Relaxed structures from a DFT study of an O vacancy holding one H in amorphous In-Zn oxide (In:Zn = 2:1)

They can include metastable forms and reference structures, such as a clean host or a free molecule. Learned potentials proposed many of the starting structures, and made any amorphous part.

A periodic cell (HIn48O95Zn24, charge +1), relaxed in HSE06:
168
Lattice="13.0018 0 0 0 13.0018 0 0 0 13.0018" pbc="T T T"
O 6.782 12.945 0.034
O 6.804 5.344 0.09
O 3.949 3.788 0.221
In 8.826 4.814 0.224
O 4.604 7.445 0.287
Zn 2.695 2.362 0.65
Zn 12.702 3.837 0.816
O 7.674 2.937 0.917
O 2.298 6.165 1.136
In 5.758 3.687 1.19
O 9.675 12.032 1.248
Zn 6.063 6.65 1.297
Zn 0.369 6.652 1.293
In 2.936 8.284 1.43
In 10.761 0.933 1.627
Zn 10.042 10.126 1.585
O 12.079 10.364 1.627
O 0.048 0.514 1.665
O 4.789 9.558 1.902
In 7.717 12.457 1.883
O 11.511 2.816 2.017
Zn 4.496 11.437 2.12
O 9.454 4.983 2.187
O 12.881 5.133 2.276
O 5.066 5.244 2.516
O 1.012 8.105 2.545
O 8.816 1.18 2.605
O 7.127 7.576 2.55
O 10.307 8.499 2.605
O 2.863 12.241 2.586
Zn 12.599 11.952 2.681
In 3.008 5.443 2.92
In 2.955 1.342 3.045
In 8.4 3.24 3.031
O 5.94 12.471 2.971
In 12.246 8.975 3.199
O 6.309 3.03 3.256
O 3.602 7.495 3.252
Zn 12.85 1.667 3.379
In 11.242 4.467 3.363
In 8.997 6.965 3.393
O 11.322 0.278 3.621
In 5.478 8.383 3.561
O 8.444 11.342 3.666
O 2.536 3.591 3.842
Zn 5.862 1.307 4.02
O 0.214 10.747 4.04
O 7.926 5.125 4.324
In 9.377 0.091 4.368
O 1.345 0.793 4.405
In 5.929 4.873 4.412
In 2.102 11.685 4.403
H 3.229 3.274 4.461
In 1.931 8.025 4.55
O 9.834 3.188 4.587
O 2.951 9.828 4.567
O 12.585 3.257 4.662
O 10.558 5.986 4.693
O 4.141 1.567 4.806
O 2.361 5.96 4.942
O 8.77 8.287 5.013
In 6.548 11.576 4.957
O 7.337 0.655 5.128
O 12.822 8.295 5.112
O 5.633 6.913 5.185
Zn 9.264 10.103 5.215
O 5.915 9.515 5.256
In 1.072 4.457 5.485
O 4.576 11.896 5.747
In 11.253 2.413 6.047
In 9.162 4.735 5.989
Zn 11.515 7.073 6
O 10.929 10.896 5.955
In 12.901 10.273 6.112
O 9.892 0.863 6.212
In 7.21 7.895 6.241
O 5.09 4.504 6.257
In 4.057 9.946 6.311
O 8.04 11.16 6.338
O 1.401 11.761 6.425
Zn 4.383 0.654 6.542
In 1.342 0.882 6.535
In 4.046 6.331 6.515
O 2.876 8.083 6.589
O 1.642 2.97 6.717
O 0.086 5.894 6.788
In 7.915 1.083 7.093
O 7.978 6.064 7.133
O 10.731 4.008 7.237
O 12.357 1.022 7.318
O 7.991 3.197 7.427
In 10.848 12.369 7.401
O 10.669 7.461 7.681
O 5.985 0.519 7.807
O 0.28 9.13 7.78
In 6.387 4.742 7.937
In 1.292 7.319 7.857
O 2.944 1.03 7.958
O 2.727 5.538 8.077
O 7.773 8.747 8.067
Zn 8.069 10.816 8.181
O 5.296 6.861 8.315
O 4.669 10.151 8.278
In 2.731 3.397 8.387
O 8.995 12.633 8.357
In 12.038 5.122 8.477
Zn 5.475 11.848 8.849
O 4.892 3.486 8.879
In 8.929 6.938 8.915
O 11.561 11.112 8.909
In 11.639 8.797 9.025
Zn 12.532 1.921 9.132
O 0.35 3.676 9.277
In 9.058 3.587 9.428
In 6.159 8.777 9.403
In 5.792 1.761 9.504
O 2.425 8.053 9.537
O 7.559 5.04 9.645
O 10.667 2.124 9.734
O 10.298 5.307 9.669
In 3.738 6.433 9.726
O 12.776 6.799 9.654
Zn 3.313 9.784 9.67
O 6.939 10.88 9.783
Zn 9.434 0.633 9.886
O 7.799 1.878 9.943
In 2.613 0.601 10.031
In 0.206 11.422 10.063
O 4.702 0.066 10.224
O 0.482 0.566 10.241
O 2.315 11.353 10.223
O 10.182 8.064 10.323
O 2.731 2.746 10.386
O 7.455 7.604 10.625
O 12.93 9.401 10.694
O 4.692 8.981 10.841
Zn 1.044 4.025 11.122
O 4.816 5.428 11.107
Zn 4.317 3.545 11.214
O 2.119 5.772 11.229
Zn 6.691 5.882 11.176
In 1.135 7.64 11.159
In 11.226 6.298 11.357
O 8.855 12.867 11.506
Zn 11.033 2.755 11.616
Zn 7.488 11.49 11.563
O 5.66 2.14 11.743
O 9.185 3.368 11.77
In 8.887 8.516 11.92
O 12.042 4.413 12.004
In 7.785 1.755 12.142
In 4.825 0.26 12.348
O 2.67 0.418 12.307
O 0.279 11.625 12.257
In 2.372 11.204 12.394
Zn 10.309 12.018 12.39
O 11.234 0.947 12.522
O 10.341 10.019 12.505
In 0.368 0.742 12.592
O 9.578 6.643 12.607
Zn 3.539 5.76 12.677
O 12.613 7.437 12.668
In 12.448 9.62 12.74
O 7.406 9.858 12.653
O 1.006 2.768 12.788
O 1.906 9.194 12.815
In 5.391 9.347 12.771
O 4.376 11.286 12.951
